Relaxed point defects in GeSi3 (P-4m2)

Each is one defect in a periodic cell, named by the atoms that it adds and removes. Nearby atoms may have rearranged, and its site needn't be the most stable one. Unless it was free, the lattice is the bulk crystal's, which may come from another functional.

One interstitial Ne atom (Ge16NeSi48), relaxed in r2SCAN with the lattice free:
65
Lattice="-7.7919 -7.7919 0 -7.7919 7.7919 0 23.3757 0 -11.015" pbc="T T T"
Si 7.787 -1.948 -9.651
Si 11.697 -1.948 -9.651
Si 15.579 -1.931 -9.651
Si 7.792 1.957 -9.654
Si 11.693 1.957 -9.654
Si 11.697 5.861 -9.651
Si 11.694 -5.835 -9.636
Si 15.583 1.957 -9.636
Si 9.742 -5.835 -8.29
Si 9.742 -1.993 -8.325
Si 5.846 -1.939 -8.297
Si 13.638 -1.939 -8.297
Si 5.851 1.957 -8.289
Si 9.742 1.957 -8.327
Si 13.634 1.957 -8.289
Si 9.742 5.906 -8.325
Si 9.742 -0.068 -6.997
Si 9.742 3.981 -6.997
Si 5.856 -3.881 -6.945
Si 9.742 -3.901 -6.937
Si 1.95 0.022 -6.937
Si 5.836 0.003 -6.945
Si 13.648 0.003 -6.945
Si 5.836 3.91 -6.945
Ge 3.924 -3.861 -5.537
Ge 7.797 -3.89 -5.537
Ge 0.005 0.011 -5.537
Ge 3.896 0.011 -5.537
Ge 7.768 -0.018 -5.537
Ge 11.716 -0.018 -5.537
Ne 9.742 1.957 -5.537
Ge 3.896 3.902 -5.537
Ge 7.768 3.931 -5.537
Si -0.074 -5.835 -4.077
Si -3.888 -1.949 -4.129
Si -0.004 -1.929 -4.129
Si 3.904 -1.929 -4.129
Si -3.817 1.957 -4.077
Si 0.016 1.957 -4.138
Si 3.885 1.957 -4.138
Si -0.004 5.842 -4.129
Si -5.842 -1.935 -2.785
Si -1.946 -1.939 -2.777
Si 1.95 -1.944 -2.785
Si 1.95 1.957 -2.784
Si -1.946 5.852 -2.777
Si -1.999 -5.835 -2.749
Si -5.842 1.957 -2.747
Si -1.892 1.957 -2.749
Si -5.842 -3.884 -1.438
Si -1.954 -3.881 -1.424
Si -9.746 0.002 -1.424
Si -5.842 0.006 -1.42
Si -1.937 0.002 -1.424
Si 1.95 0.005 -1.438
Si -5.842 3.907 -1.42
Si -1.937 3.911 -1.424
Ge -7.783 -3.881 -0.029
Ge -3.9 -3.881 -0.029
Ge -11.691 0.002 -0.029
Ge -7.796 0.015 -0.03
Ge -3.887 0.015 -0.03
Ge 0.008 0.002 -0.029
Ge -7.796 3.898 -0.03
Ge -3.887 3.898 -0.03
